Relaxed crystal structures

La5NiAu2 (Pbam), relaxed in r2SCAN+rVV10:
{"group": "Pbam", "cell": {"a": 9.026, "b": 12.641, "c": 4.039}, "sites": [["La", "2a", 0, 0, 0], ["La", "4g", 0.1555, 0.2889, 0], ["La", "4h", 0.1724, 0.5692, 0.5], ["Ni", "2c", 0, 0.5, 0], ["Au", "4h", 0.0696, 0.8227, 0.5]]}

La2Ni5B4 (C2/m), relaxed in r2SCAN+rVV10:
{"group": "C2/m", "cell": {"a": 9.73, "b": 5.102, "c": 6.756, "beta": 124.87}, "sites": [["La", "4i", 0.2748, 0, 0.8538], ["Ni", "2a", 0, 0, 0], ["Ni", "8j", 0.0772, 0.2521, 0.3745], ["B", "4i", 0.2214, 0, 0.3403], ["B", "4i", 0.4029, 0, 0.3638]]}

LaNiSn2 (Cmcm), relaxed in r2SCAN+rVV10:
{"group": "Cmcm", "cell": {"a": 4.503, "b": 18.222, "c": 4.53}, "sites": [["La", "4c", 0, 0.1097, 0.25], ["Ni", "4c", 0, 0.3175, 0.25], ["Sn", "4c", 0, 0.4531, 0.25], ["Sn", "4c", 0, 0.7496, 0.25]]}

LaAu (Cmcm), relaxed in r2SCAN+rVV10:
{"group": "Cmcm", "cell": {"a": 3.962, "b": 11.486, "c": 4.787}, "sites": [["La", "4c", 0, 0.1354, 0.25], ["Au", "4c", 0, 0.4131, 0.25]]}

La2Ni3 (Cmce), relaxed in r2SCAN+rVV10:
{"group": "Cmce", "cell": {"a": 4.934, "b": 9.574, "c": 7.893}, "sites": [["La", "8f", 0, 0.1541, 0.4052], ["Ni", "4a", 0, 0, 0], ["Ni", "8e", 0.25, 0.4105, 0.25]]}

Ni4Au2Si7 (C2/m), relaxed in r2SCAN+rVV10:
{"group": "C2/m", "cell": {"a": 12.721, "b": 3.748, "c": 7.934, "beta": 110.03}, "sites": [["Ni", "4i", 0.1554, 0, 0.5884], ["Ni", "4i", 0.4941, 0, 0.8318], ["Au", "4i", 0.3065, 0, 0.9072], ["Si", "2a", 0, 0, 0], ["Si", "4i", 0.0052, 0, 0.3352], ["Si", "4i", 0.3345, 0, 0.5754], ["Si", "4i", 0.3464, 0, 0.2418]]}

LaNiZn (P-62m), relaxed in r2SCAN+rVV10:
{"group": "P-62m", "cell": {"a": 7.193, "c": 3.896}, "sites": [["La", "3f", 0.4189, 0, 0], ["Ni", "1a", 0, 0, 0], ["Ni", "2d", "1/3", "2/3", 0.5], ["Zn", "3g", 0.7764, 0, 0.5]]}
